Relaxed structures from a DFT study of these cases:
- a 2-atom Ti cluster on a free monolayer of MoS2, with one top S in 16 missing
- a single Ti adatom on a free monolayer of MoS2, with one top S in 16 missing
- a 3-atom Ti cluster on a free monolayer of MoS2, with one top S in 16 missing
- a 4-atom Ti cluster on a free monolayer of MoS2, with one top S in 16 missing
- a 5-atom Ti cluster on a free monolayer of MoS2, with one top S in 16 missing
- a 6-atom Ti cluster on a free monolayer of MoS2, with one top S in 16 missing

They can include metastable forms and reference structures, such as a clean host or a free molecule. Learned potentials proposed many of the starting structures, and made any amorphous part.

A slab (Mo16S31Ti), relaxed in r2SCAN+rVV10 with the first atom held:
48
Lattice="12.6927 0 0 -6.3464 10.9922 0 0 0 21.7" pbc="T T F"
S 1.587 0.916 2.052
S -3.115 9.06 2.05
S 6.341 9.09 1.951
S 11.097 0.893 2.072
S -0.005 3.614 2.123
S 3.179 3.591 2.144
S 9.504 3.586 2.149
S -1.572 6.329 2.121
S 1.569 6.334 2.123
S 4.709 6.313 2.065
S 7.973 6.307 2.063
S 0.001 9.103 2.144
S 3.129 9.069 2.073
S 7.926 0.849 2.154
S 4.761 0.851 2.15
S 6.343 3.59 2.154
Mo 6.348 7.283 3.53
Mo -4.771 9.999 3.503
Mo 4.79 9.991 3.545
Mo -0.005 1.758 3.641
Mo -3.179 7.257 3.636
Mo 3.173 7.26 3.647
Mo 9.528 1.747 3.695
Mo 3.159 1.752 3.691
Mo 6.343 1.762 3.715
Mo -1.591 4.508 3.69
Mo 1.585 4.509 3.689
Mo 4.762 4.525 3.693
Mo 7.924 4.526 3.694
Mo -0.002 7.259 3.688
Mo -1.605 10.002 3.686
Mo 1.601 10.003 3.692
S 1.513 0.74 5.19
S 11.171 0.751 5.206
S -0.004 3.574 5.228
S 3.17 3.594 5.247
S 9.516 3.594 5.25
S -1.608 6.353 5.225
S 1.598 6.351 5.229
S 4.811 6.449 5.196
S 7.88 6.453 5.202
S -3.301 9.08 5.19
S -0.005 9.091 5.245
S 3.283 9.082 5.201
S 4.739 0.835 5.254
S 7.943 0.837 5.258
S 6.341 3.613 5.259
Ti 6.44 9.102 5.405

A slab (Mo16S31Ti), relaxed in r2SCAN+rVV10 with the first atom held:
48
Lattice="12.6927 0 0 -6.3464 10.9922 0 0 0 21.7" pbc="T T F"
S 1.587 0.916 2.052
S 3.1 9.027 2.05
S 6.337 9.079 1.977
S 11.087 0.918 2.05
S -0.009 3.606 2.138
S -1.587 6.31 2.135
S 1.567 6.31 2.134
S 4.752 6.323 2.123
S 7.923 6.324 2.123
S -3.12 9.028 2.052
S -0.01 9.077 2.139
S 4.753 0.843 2.152
S 7.92 0.843 2.151
S 3.185 3.585 2.163
S 6.337 3.588 2.171
S 9.489 3.586 2.163
Mo -4.768 10.016 3.496
Mo 4.748 10.017 3.493
Mo -0.009 1.745 3.643
Mo 6.337 7.329 3.632
Mo 3.155 1.737 3.698
Mo 9.518 1.738 3.697
Mo 6.337 1.751 3.719
Mo -1.599 4.493 3.705
Mo 1.58 4.493 3.704
Mo 4.761 4.516 3.717
Mo 7.912 4.516 3.718
Mo -3.189 7.235 3.662
Mo -0.009 7.241 3.692
Mo 3.17 7.235 3.661
Mo -1.609 9.989 3.68
Mo 1.59 9.989 3.679
S 1.502 0.73 5.226
S 11.171 0.73 5.225
S -0.009 3.555 5.238
S -1.607 6.336 5.241
S 1.589 6.336 5.241
S 4.786 6.423 5.237
S 7.887 6.424 5.237
S -3.299 9.078 5.173
S -0.009 9.079 5.239
S 3.281 9.077 5.172
S 4.738 0.815 5.253
S 7.936 0.815 5.253
S 3.165 3.577 5.263
S 6.337 3.593 5.277
S 9.509 3.576 5.262
Ti 6.332 9.553 5.423

A slab (Mo16S31Ti), relaxed in r2SCAN+rVV10 with the first atom held:
48
Lattice="12.6927 0 0 -6.3464 10.9922 0 0 0 21.7" pbc="T T F"
S 1.587 0.916 2.052
S 6.341 9.159 1.905
S 11.112 0.994 1.98
S 4.687 6.365 1.981
S 8.004 6.382 1.98
S 3.092 9.125 1.98
S 4.751 0.91 2.101
S 7.918 0.914 2.081
S 3.175 3.642 2.091
S 0.006 3.681 2.064
S 6.336 3.653 2.081
S 9.515 3.663 2.068
S -1.571 6.413 2.064
S 1.562 6.401 2.068
S -3.172 9.163 2.054
S -0.022 9.175 2.092
Mo 6.325 7.315 3.424
Mo 4.735 10.066 3.424
Mo 0.007 1.83 3.59
Mo 3.158 1.812 3.645
Mo 6.341 1.83 3.649
Mo 9.525 1.822 3.609
Mo -1.588 4.581 3.622
Mo 1.588 4.578 3.632
Mo 4.761 4.593 3.623
Mo 7.926 4.592 3.608
Mo -3.173 7.337 3.593
Mo -0.003 7.332 3.634
Mo 3.172 7.33 3.574
Mo -4.837 10.033 3.562
Mo -1.613 10.075 3.649
Mo 1.596 10.073 3.624
S 11.159 0.815 5.102
S 7.87 6.511 5.103
S 1.518 0.836 5.165
S 4.744 0.911 5.207
S 7.951 0.911 5.182
S -0.004 3.65 5.168
S 3.175 3.665 5.189
S 6.349 3.684 5.181
S 9.514 3.663 5.168
S -1.602 6.417 5.171
S 1.604 6.423 5.167
S 4.809 6.526 5.154
S -3.279 9.144 5.167
S 3.293 9.149 5.154
S 0.001 9.162 5.192
Ti 5.929 8.92 5.352

A slab (Mo16S31Ti), relaxed in PBEsol with the first atom held:
48
Lattice="12.6927 0 0 -6.3464 10.9922 0 0 0 21.7" pbc="T T F"
S 1.587 0.916 2.052
S 6.336 9.064 1.982
S 11.085 0.914 2.054
S -0.01 3.595 2.141
S -1.587 6.298 2.136
S 1.567 6.298 2.136
S 4.758 6.316 2.131
S 7.915 6.315 2.131
S -3.114 9.012 2.051
S 3.095 9.012 2.052
S -0.01 9.065 2.139
S 4.752 0.836 2.154
S 7.921 0.835 2.154
S 3.187 3.577 2.167
S 6.337 3.581 2.175
S 9.486 3.577 2.167
Mo -4.761 10.009 3.482
Mo 4.741 10.008 3.484
Mo -0.01 1.736 3.64
Mo 6.336 7.321 3.636
Mo 3.153 1.729 3.693
Mo 6.337 1.742 3.713
Mo 9.52 1.729 3.695
Mo -1.6 4.482 3.7
Mo 1.58 4.482 3.699
Mo 4.761 4.508 3.716
Mo 7.912 4.508 3.716
Mo -3.189 7.224 3.657
Mo -0.01 7.229 3.686
Mo 3.169 7.224 3.657
Mo -1.609 9.977 3.671
Mo 1.589 9.977 3.672
S 1.504 0.721 5.213
S 11.169 0.72 5.214
S 4.739 0.804 5.238
S 7.934 0.803 5.239
S -0.01 3.544 5.226
S -1.607 6.325 5.227
S 1.587 6.325 5.227
S 4.784 6.413 5.226
S 7.889 6.413 5.226
S -3.298 9.069 5.154
S -0.01 9.068 5.223
S 3.278 9.068 5.155
S 3.165 3.567 5.25
S 6.337 3.582 5.266
S 9.508 3.567 5.25
Ti 6.338 9.625 5.406

A slab (Mo16S31Ti), relaxed in rev-vdW-DF2 with the first atom held:
48
Lattice="12.6927 0 0 -6.3464 10.9922 0 0 0 21.7" pbc="T T F"
S 1.587 0.916 2.052
S 6.338 9.077 1.98
S 11.089 0.916 2.053
S -0.008 3.603 2.138
S -1.586 6.309 2.134
S 1.569 6.309 2.134
S 4.755 6.324 2.125
S 7.921 6.324 2.125
S -3.119 9.028 2.052
S 3.103 9.028 2.052
S -0.008 9.076 2.138
S 4.754 0.843 2.151
S 7.922 0.843 2.151
S 3.187 3.586 2.163
S 6.338 3.588 2.171
S 9.49 3.586 2.163
Mo -4.766 10.015 3.51
Mo 4.75 10.015 3.511
Mo 6.338 7.33 3.648
Mo -0.008 1.744 3.656
Mo 3.155 1.738 3.708
Mo 9.521 1.738 3.709
Mo 6.338 1.751 3.729
Mo -1.598 4.492 3.715
Mo 1.581 4.492 3.715
Mo 4.762 4.516 3.73
Mo 7.914 4.516 3.73
Mo -3.188 7.236 3.673
Mo -0.008 7.24 3.703
Mo 3.171 7.236 3.673
Mo -1.608 9.988 3.69
Mo 1.591 9.988 3.69
S -3.294 9.076 5.197
S 3.278 9.076 5.197
S 1.507 0.734 5.252
S 11.169 0.734 5.252
S 4.74 0.815 5.275
S 7.937 0.815 5.275
S -0.008 3.554 5.261
S 3.166 3.576 5.285
S 6.338 3.592 5.3
S 9.511 3.576 5.285
S -1.606 6.336 5.263
S 1.59 6.336 5.263
S 4.786 6.423 5.261
S 7.89 6.423 5.261
S -0.008 9.078 5.261
Ti 6.34 9.571 5.446

A slab (Mo16S31Ti2, net moment 2 μB), relaxed in r2SCAN+rVV10 with the first atom held:
49
Lattice="12.6927 0 0 -6.3464 10.9922 0 0 0 21.7" pbc="T T F"
S 1.587 0.916 2.052
S 6.353 9.172 2.021
S 11.098 0.918 2.081
S 0.016 3.67 2.105
S 3.194 3.691 2.122
S 9.52 3.676 2.124
S -1.569 6.41 2.115
S 1.593 6.409 2.125
S 4.785 6.42 2.098
S 7.926 6.414 2.094
S -3.108 9.164 2.08
S 3.129 9.176 2.109
S 4.766 0.901 2.158
S 7.939 0.905 2.183
S 6.364 3.652 2.17
S 0.022 9.169 2.19
Mo 0.007 1.812 3.636
Mo 3.129 1.843 3.643
Mo -3.175 7.335 3.648
Mo 6.351 7.412 3.614
Mo -4.743 10.031 3.556
Mo 4.772 10.021 3.58
Mo 6.349 1.793 3.702
Mo 9.558 1.849 3.684
Mo -1.569 4.577 3.67
Mo 1.594 4.578 3.681
Mo 4.77 4.613 3.686
Mo 7.963 4.608 3.692
Mo 0.014 7.301 3.693
Mo 3.196 7.333 3.664
Mo -1.571 10.068 3.71
Mo 1.598 10.079 3.744
S 1.535 0.819 5.167
S 11.173 0.827 5.181
S 0.007 3.635 5.214
S 6.36 3.689 5.234
S 9.561 3.694 5.243
S -1.603 6.399 5.223
S 1.62 6.399 5.232
S 4.815 6.511 5.218
S 7.906 6.514 5.208
S -3.252 9.143 5.205
S 3.281 9.14 5.228
S 4.605 0.993 5.313
S 3.183 3.658 5.257
S 8.094 0.983 5.387
S 0.014 9.034 5.392
Ti 6.325 0.106 6.364
Ti 5.019 2.613 7.034

A slab (Mo16S31Ti2, net moment 2 μB), relaxed in r2SCAN+rVV10 with the first atom held:
49
Lattice="12.6927 0 0 -6.3464 10.9922 0 0 0 21.7" pbc="T T F"
S 1.587 0.916 2.052
S 8.001 6.298 2.04
S -3.095 9.064 2.04
S 6.35 9.095 2.016
S 4.777 0.847 2.134
S 7.946 0.846 2.146
S 11.122 0.838 2.138
S 0.008 3.607 2.115
S 3.186 3.593 2.126
S 6.36 3.59 2.134
S 9.525 3.576 2.138
S -1.55 6.328 2.109
S 1.586 6.339 2.114
S 4.705 6.317 2.052
S 0.024 9.105 2.138
S 3.194 9.091 2.138
Mo 6.376 7.237 3.506
Mo -4.721 10.002 3.507
Mo -3.156 7.256 3.622
Mo 0.024 1.772 3.66
Mo 3.175 1.755 3.67
Mo 6.356 1.763 3.7
Mo 9.521 1.754 3.703
Mo -1.575 4.508 3.68
Mo 1.595 4.512 3.676
Mo 4.773 4.523 3.67
Mo 7.939 4.521 3.677
Mo 3.183 7.243 3.659
Mo 0.014 7.26 3.679
Mo -1.587 10.006 3.677
Mo 1.601 10.02 3.703
Mo 4.844 9.965 3.665
S 1.554 0.748 5.181
S 4.751 0.844 5.236
S 11.166 0.813 5.216
S 0.016 3.594 5.228
S 3.185 3.594 5.23
S 6.35 3.613 5.236
S 9.524 3.607 5.24
S 1.601 6.339 5.228
S -1.592 6.352 5.213
S 4.834 6.43 5.181
S 7.91 6.439 5.206
S -3.263 9.072 5.206
S -0.002 9.09 5.24
S 3.238 9.065 5.215
S 7.941 0.849 5.266
Ti 6.862 8.799 5.558
Ti 4.799 9.99 6.789

A slab (Mo16S31Ti2, net moment 2 μB), relaxed in r2SCAN+rVV10 with the first atom held:
49
Lattice="12.6927 0 0 -6.3464 10.9922 0 0 0 21.7" pbc="T T F"
S 1.587 0.916 2.052
S 11.083 0.924 2.008
S 9.433 3.639 2.016
S 0.066 3.668 2.015
S 3.13 9.142 2.048
S 6.325 9.144 2.012
S 4.748 0.907 2.135
S 7.898 0.896 2.086
S 3.184 3.68 2.115
S 6.317 3.667 2.119
S -1.613 6.435 2.104
S 1.536 6.426 2.138
S 4.778 6.439 2.12
S 7.885 6.405 2.072
S -3.167 9.223 2.071
S -0.035 9.136 2.163
Mo -1.611 4.511 3.493
Mo 4.749 10.068 3.526
Mo -0.023 1.833 3.583
Mo 9.515 1.813 3.6
Mo 7.916 4.582 3.643
Mo -3.235 7.354 3.606
Mo 6.397 7.409 3.627
Mo -4.83 10.037 3.562
Mo 3.156 1.834 3.657
Mo 6.337 1.832 3.671
Mo 1.579 4.585 3.655
Mo 4.761 4.598 3.678
Mo -0.076 7.301 3.728
Mo 3.161 7.348 3.658
Mo -1.618 10.077 3.702
Mo 1.611 10.08 3.656
S 1.501 0.873 5.144
S 11.136 0.854 5.127
S -0.062 3.701 5.144
S 4.734 0.939 5.232
S 7.959 0.926 5.196
S 9.523 3.635 5.179
S 3.154 3.672 5.219
S 6.345 3.675 5.22
S 1.556 6.398 5.23
S 4.804 6.503 5.192
S -3.393 9.174 5.207
S 0.072 9.177 5.222
S 3.272 9.177 5.18
S 7.976 6.417 5.268
Ti -2.277 5.824 5.645
Ti -1.642 8.157 6.352
S -1.539 6.461 7.785

A slab (Mo16S31Ti2, net moment 4 μB), relaxed in r2SCAN+rVV10 with the first atom held:
49
Lattice="12.6927 0 0 -6.3464 10.9922 0 0 0 21.7" pbc="T T F"
S 1.587 0.916 2.052
S 11.078 0.96 2.006
S 4.752 6.418 2.034
S 7.939 6.411 2.014
S 3.147 9.191 2.023
S 6.322 9.173 1.97
S 4.733 0.938 2.106
S 7.905 0.94 2.086
S 0.001 3.698 2.114
S 3.139 3.689 2.123
S 6.321 3.682 2.093
S 9.511 3.691 2.082
S -1.581 6.432 2.11
S 1.579 6.43 2.122
S -3.199 9.196 2.052
S -0.026 9.174 2.101
Mo 6.388 7.369 3.518
Mo 4.783 10.127 3.51
Mo -0.019 1.803 3.601
Mo 9.513 1.848 3.623
Mo 4.749 4.614 3.644
Mo 7.919 4.61 3.628
Mo -3.216 7.362 3.609
Mo 3.217 7.388 3.602
Mo -4.845 10.051 3.566
Mo -1.623 10.096 3.649
Mo 1.582 10.099 3.629
Mo 3.143 1.838 3.658
Mo 6.327 1.854 3.651
Mo -1.616 4.588 3.658
Mo 1.577 4.607 3.693
Mo -0.002 7.363 3.673
S 4.841 6.529 5.14
S 3.271 9.223 5.136
S 1.512 0.832 5.165
S 4.734 0.931 5.212
S 7.932 0.933 5.189
S 11.125 0.863 5.154
S -0.047 3.576 5.213
S 3.176 3.678 5.225
S 6.335 3.701 5.198
S 9.482 3.672 5.198
S -1.66 6.458 5.221
S 1.685 6.527 5.222
S 7.884 6.501 5.161
S -3.296 9.176 5.165
S -0.015 9.206 5.212
Ti 0.072 5.496 6.641
Ti 0.868 5.304 9.02

A slab (Mo16S31Ti2, net moment 2 μB), relaxed in r2SCAN+rVV10 with the first atom held:
49
Lattice="12.6927 0 0 -6.3464 10.9922 0 0 0 21.7" pbc="T T F"
S 1.587 0.916 2.052
S 4.728 6.388 2.037
S 7.918 6.367 1.958
S -3.187 9.209 1.992
S 6.324 9.154 1.957
S 4.801 0.885 2.066
S 7.987 0.883 2.105
S 11.13 0.939 2.063
S 3.182 3.644 2.125
S 6.391 3.629 2.056
S 9.595 3.654 2.097
S -1.59 6.426 2.057
S 0.036 9.104 2.102
S 3.185 9.125 2.083
S 0.056 3.693 2.214
S 1.592 6.352 2.212
Mo 6.382 7.336 3.488
Mo -3.248 7.369 3.522
Mo -4.833 10.038 3.539
Mo 4.832 10.094 3.55
Mo 3.206 1.757 3.625
Mo 6.385 1.806 3.631
Mo 4.835 4.572 3.612
Mo 7.968 4.583 3.595
Mo -1.558 4.678 3.648
Mo -1.584 10.047 3.608
Mo 0.031 1.789 3.676
Mo 9.571 1.814 3.66
Mo -0.058 7.267 3.658
Mo 3.223 7.318 3.679
Mo 1.626 10.046 3.658
Mo 1.662 4.536 3.767
S 4.89 6.46 5.144
S 7.889 6.484 5.107
S -3.281 9.158 5.111
S 1.586 0.782 5.171
S 11.166 0.825 5.204
S 4.799 0.854 5.178
S 7.966 0.896 5.203
S 3.36 3.555 5.181
S 6.421 3.657 5.168
S 9.561 3.686 5.177
S -1.814 6.548 5.202
S 0.003 9.124 5.184
S 3.309 9.179 5.175
S 1.804 6.387 5.535
S 0.169 3.433 5.571
Ti -0.17 5.539 6.361
Ti 1.915 4.396 6.816

A slab (Mo16S31Ti2, net moment 2 μB), relaxed in PBEsol with the first atom held:
49
Lattice="12.6927 0 0 -6.3464 10.9922 0 0 0 21.7" pbc="T T F"
S 1.587 0.916 2.052
S 7.992 6.288 2.045
S -3.099 9.062 2.045
S 6.34 9.091 2.017
S 4.776 0.84 2.14
S 7.944 0.837 2.15
S 11.119 0.824 2.145
S 0.001 3.604 2.113
S 3.182 3.586 2.128
S 6.357 3.579 2.14
S 9.519 3.565 2.144
S -1.558 6.323 2.112
S 1.576 6.332 2.113
S 4.697 6.303 2.052
S 0.023 9.102 2.144
S 3.197 9.086 2.145
Mo 6.355 7.227 3.497
Mo -4.731 10.01 3.497
Mo -3.168 7.252 3.616
Mo 9.517 1.739 3.702
Mo 0.028 1.768 3.652
Mo 3.17 1.75 3.667
Mo 6.355 1.754 3.698
Mo -1.582 4.501 3.674
Mo 1.589 4.506 3.668
Mo 4.766 4.515 3.667
Mo 7.934 4.513 3.675
Mo 3.18 7.227 3.651
Mo 0.008 7.254 3.674
Mo -1.591 10 3.675
Mo 1.603 10.016 3.702
Mo 4.848 9.952 3.669
S 1.547 0.742 5.173
S 4.747 0.838 5.225
S 11.178 0.804 5.207
S 0.012 3.59 5.212
S 3.179 3.588 5.217
S 6.345 3.605 5.225
S 9.52 3.597 5.226
S -1.602 6.348 5.197
S 1.594 6.33 5.212
S 4.828 6.425 5.173
S 7.896 6.434 5.184
S 3.243 9.045 5.207
S -3.273 9.072 5.184
S -0.005 9.085 5.226
S 7.939 0.84 5.26
Ti 6.869 8.786 5.547
Ti 4.846 9.954 6.666

A slab (Mo16S31Ti2, net moment 2 μB), relaxed in rev-vdW-DF2 with the first atom held:
49
Lattice="12.6927 0 0 -6.3464 10.9922 0 0 0 21.7" pbc="T T F"
S 1.587 0.916 2.052
S 7.992 6.3 2.045
S -3.102 9.068 2.045
S 6.347 9.096 2.017
S 4.775 0.847 2.135
S 7.945 0.845 2.145
S 11.121 0.83 2.142
S 0.003 3.609 2.113
S 3.183 3.594 2.126
S 6.358 3.588 2.135
S 9.522 3.573 2.14
S -1.558 6.331 2.113
S 1.58 6.341 2.113
S 4.705 6.315 2.052
S 0.024 9.107 2.14
S 3.199 9.093 2.142
Mo 6.36 7.238 3.524
Mo -4.731 10.012 3.524
Mo -3.166 7.259 3.638
Mo 9.518 1.747 3.716
Mo 0.028 1.772 3.67
Mo 3.172 1.756 3.683
Mo 6.356 1.762 3.713
Mo -1.58 4.507 3.692
Mo 1.591 4.513 3.686
Mo 4.769 4.522 3.683
Mo 7.935 4.52 3.69
Mo 3.183 7.237 3.67
Mo 0.01 7.262 3.692
Mo -1.589 10.007 3.69
Mo 1.603 10.023 3.716
Mo 4.851 9.959 3.686
S 1.549 0.752 5.213
S 11.173 0.812 5.246
S 0.013 3.595 5.25
S 1.597 6.338 5.25
S -1.598 6.354 5.237
S 4.827 6.429 5.213
S 7.903 6.434 5.23
S -3.263 9.079 5.23
S 3.241 9.057 5.246
S 4.749 0.845 5.26
S 7.939 0.848 5.294
S 3.18 3.595 5.254
S 6.346 3.612 5.26
S 9.521 3.603 5.263
S -0.003 9.093 5.263
Ti 6.867 8.795 5.583
Ti 4.833 9.969 6.753

A slab (Mo16S31Ti3, net moment 2 μB), relaxed in r2SCAN+rVV10 with the first atom held:
50
Lattice="12.6927 0 0 -6.3464 10.9922 0 0 0 21.7" pbc="T T F"
S 1.587 0.916 2.052
S 3.079 9.093 1.93
S 6.359 9.15 1.923
S 4.772 0.907 2.03
S 7.917 0.91 2.019
S 11.123 0.991 1.956
S 4.73 6.383 1.991
S 7.996 6.389 2.004
S -0.033 9.141 2.049
S 0.018 3.67 2.08
S 3.19 3.686 2.064
S 6.347 3.678 2.058
S 9.532 3.68 2.055
S -1.575 6.383 2.067
S 1.562 6.368 2.058
S -3.199 9.141 2.066
Mo 4.71 10.055 3.375
Mo 6.345 7.329 3.467
Mo -0.004 1.823 3.585
Mo 3.222 1.844 3.585
Mo 6.35 1.829 3.596
Mo 9.511 1.823 3.565
Mo -1.579 4.562 3.643
Mo 1.606 4.556 3.641
Mo 4.778 4.608 3.62
Mo 7.938 4.586 3.607
Mo -3.17 7.301 3.609
Mo -0.004 7.313 3.619
Mo 3.171 7.315 3.555
Mo -4.849 10.042 3.575
Mo -1.602 10.088 3.604
Mo 1.582 10.066 3.567
S 11.094 0.766 5.065
S 7.938 0.902 5.13
S 7.881 6.483 5.128
S 3.24 9.148 5.097
S 0 9.167 5.148
S 1.68 0.851 5.164
S 4.776 0.917 5.162
S -0.002 3.603 5.233
S 9.511 3.633 5.166
S 3.213 3.663 5.179
S 6.36 3.668 5.16
S -1.587 6.405 5.18
S 1.61 6.417 5.156
S 4.813 6.548 5.159
S -3.251 9.154 5.154
Ti 5.775 9.056 5.501
Ti -0.047 1.344 6.654
Ti -4.873 10.169 6.711

A slab (Mo16S31Ti3), relaxed in r2SCAN+rVV10 with the first atom held:
50
Lattice="12.6927 0 0 -6.3464 10.9922 0 0 0 21.7" pbc="T T F"
S 1.587 0.916 2.052
S 4.779 0.91 1.963
S 7.968 0.913 1.963
S 0.032 3.65 2.035
S 3.192 3.671 1.989
S 6.377 3.677 1.963
S 9.563 3.671 1.991
S -1.566 6.418 2.033
S 1.63 6.417 2.034
S 0.031 9.146 1.991
S 11.159 0.917 2.051
S 4.776 6.438 2.052
S 7.974 6.434 2.051
S -3.156 9.14 2.05
S 3.214 9.14 2.05
S 6.373 9.162 2.21
Mo 3.226 1.847 3.54
Mo 6.372 1.835 3.511
Mo 9.523 1.844 3.543
Mo 4.789 4.554 3.54
Mo 7.961 4.551 3.542
Mo -1.532 10.093 3.542
Mo 1.593 10.093 3.542
Mo 0.028 1.843 3.61
Mo -1.554 4.58 3.574
Mo 1.618 4.579 3.575
Mo -3.133 7.323 3.607
Mo 0.032 7.327 3.574
Mo 3.192 7.325 3.61
Mo 6.378 7.267 3.649
Mo -4.675 10.106 3.649
Mo 4.731 10.11 3.648
S 4.818 0.936 5.085
S 7.926 0.937 5.084
S 6.373 3.63 5.085
S 0.029 3.684 5.145
S 3.221 3.654 5.104
S 9.536 3.657 5.106
S -1.54 6.403 5.141
S 1.599 6.403 5.145
S 0.029 9.176 5.106
S 1.7 0.975 5.2
S 11.046 0.986 5.195
S 4.78 6.311 5.2
S 7.978 6.304 5.195
S -3.041 9.202 5.195
S 3.097 9.202 5.195
Ti 7.621 8.442 6.018
Ti 5.137 8.454 6.018
Ti 6.369 10.591 6.021

A slab (Mo16S31Ti3), relaxed in r2SCAN+rVV10 with the first atom held:
50
Lattice="12.6927 0 0 -6.3464 10.9922 0 0 0 21.7" pbc="T T F"
S 1.587 0.916 2.052
S 6.409 9.038 1.945
S 7.925 0.799 2.045
S 11.161 0.836 2.026
S -3.057 9.005 1.988
S 3.172 8.999 2.033
S 4.789 0.833 2.111
S 6.366 3.575 2.132
S 9.559 3.638 2.056
S -1.512 6.288 2.093
S 1.646 6.272 2.144
S 4.801 6.309 2.119
S 7.968 6.302 2.074
S 0.038 9.042 2.096
S 0.03 3.531 2.175
S 3.218 3.58 2.153
Mo -4.718 9.983 3.414
Mo 9.542 1.756 3.513
Mo 4.831 9.961 3.499
Mo -3.133 7.205 3.608
Mo 6.415 7.291 3.61
Mo -1.56 9.972 3.635
Mo 1.639 9.964 3.613
Mo -0.046 1.651 3.69
Mo 3.209 1.735 3.673
Mo 6.391 1.736 3.664
Mo -1.571 4.48 3.67
Mo 1.637 4.455 3.723
Mo 4.807 4.498 3.708
Mo 7.967 4.489 3.66
Mo 0.048 7.219 3.669
Mo 3.239 7.235 3.672
S -3.268 9.045 5.113
S 1.586 0.687 5.232
S 4.805 0.796 5.208
S 8.044 0.801 5.198
S 9.573 3.496 5.193
S 6.403 3.568 5.232
S -1.564 6.327 5.203
S 1.642 6.327 5.237
S 4.866 6.412 5.226
S 7.964 6.381 5.2
S 0.042 9.071 5.192
S 3.289 9.13 5.184
S -0.019 3.524 5.254
S 3.224 3.546 5.265
Ti 6.592 9.606 5.529
Ti 10.469 0.429 5.668
Ti -0.08 1.524 6.619
S 5.453 10.528 7.487

A slab (Mo16S31Ti3), relaxed in r2SCAN+rVV10 with the first atom held:
50
Lattice="12.6927 0 0 -6.3464 10.9922 0 0 0 21.7" pbc="T T F"
S 1.587 0.916 2.052
S 4.692 6.375 1.922
S 8.027 6.394 1.94
S 6.387 9.181 1.942
S 4.784 0.934 2.013
S 7.971 0.913 2.034
S 11.151 0.975 1.988
S 0.009 3.695 2.043
S 3.172 3.656 2.031
S 6.356 3.657 1.997
S 9.571 3.665 2.024
S 1.566 6.421 2.038
S -3.154 9.182 2.04
S 0.049 9.171 2.041
S 3.165 9.154 1.976
S -1.555 6.433 2.058
Mo 6.335 7.291 3.381
Mo 7.954 4.571 3.533
Mo 3.187 7.339 3.539
Mo 4.784 10.073 3.464
Mo 3.204 1.825 3.585
Mo 6.373 1.841 3.574
Mo 9.557 1.834 3.58
Mo 0.007 1.859 3.59
Mo -1.575 4.599 3.614
Mo 1.597 4.592 3.597
Mo 4.778 4.59 3.553
Mo -3.167 7.34 3.561
Mo 0.011 7.36 3.615
Mo -4.795 10.049 3.588
Mo -1.528 10.113 3.564
Mo 1.644 10.083 3.597
S 11.167 0.846 5.111
S 1.572 0.903 5.146
S 4.797 0.934 5.14
S 7.971 0.932 5.135
S 3.207 3.674 5.128
S 6.37 3.679 5.107
S 9.517 3.671 5.138
S 1.622 6.436 5.135
S 4.803 6.48 5.092
S 7.831 6.457 5.051
S 3.325 9.145 5.141
S -3.147 9.249 5.148
S 0.014 3.681 5.157
S -1.62 6.445 5.208
S 0.043 9.196 5.155
Ti 5.98 8.739 5.53
Ti -3.602 7.525 6.659
Ti -4.874 9.946 6.653

A slab (Mo16S31Ti3, net moment 2 μB), relaxed in r2SCAN+rVV10 with the first atom held:
50
Lattice="12.6927 0 0 -6.3464 10.9922 0 0 0 21.7" pbc="T T F"
S 1.587 0.916 2.052
S 11.109 1.026 1.921
S 3.078 9.097 1.925
S 7.899 0.932 2.013
S 0.008 3.67 2.036
S 9.488 3.691 2.023
S -1.581 6.405 2.007
S 1.576 6.394 2.03
S 7.916 6.433 2.047
S -3.188 9.159 2.033
S -0.032 9.169 2.019
S 6.348 9.152 1.994
S 4.74 0.933 2.052
S 3.176 3.665 2.069
S 6.324 3.676 2.055
S 4.756 6.415 2.062
Mo 4.668 10.129 3.346
Mo 9.507 1.836 3.548
Mo -0.012 1.824 3.571
Mo 3.167 1.832 3.622
Mo 6.334 1.839 3.607
Mo -1.593 4.581 3.578
Mo 1.581 4.58 3.608
Mo 4.756 4.585 3.625
Mo 7.908 4.582 3.6
Mo -3.153 7.323 3.561
Mo -0.008 7.329 3.576
Mo 3.157 7.331 3.575
Mo 6.325 7.381 3.607
Mo -4.804 10.06 3.583
Mo -1.595 10.094 3.593
Mo 1.577 10.079 3.55
S 7.942 0.908 5.119
S 11.106 0.854 5.084
S 9.514 3.649 5.127
S -0.021 3.652 5.136
S -1.579 6.407 5.131
S 1.573 6.428 5.14
S 7.964 6.452 5.134
S -3.184 9.127 5.131
S 0.009 9.168 5.128
S 3.245 9.185 5.075
S 1.527 0.843 5.194
S 4.753 0.914 5.169
S 3.158 3.669 5.179
S 6.343 3.668 5.174
S 4.758 6.483 5.195
Ti 5.822 9.552 5.591
Ti 6.49 7.477 6.71
Ti -4.757 9.916 6.75
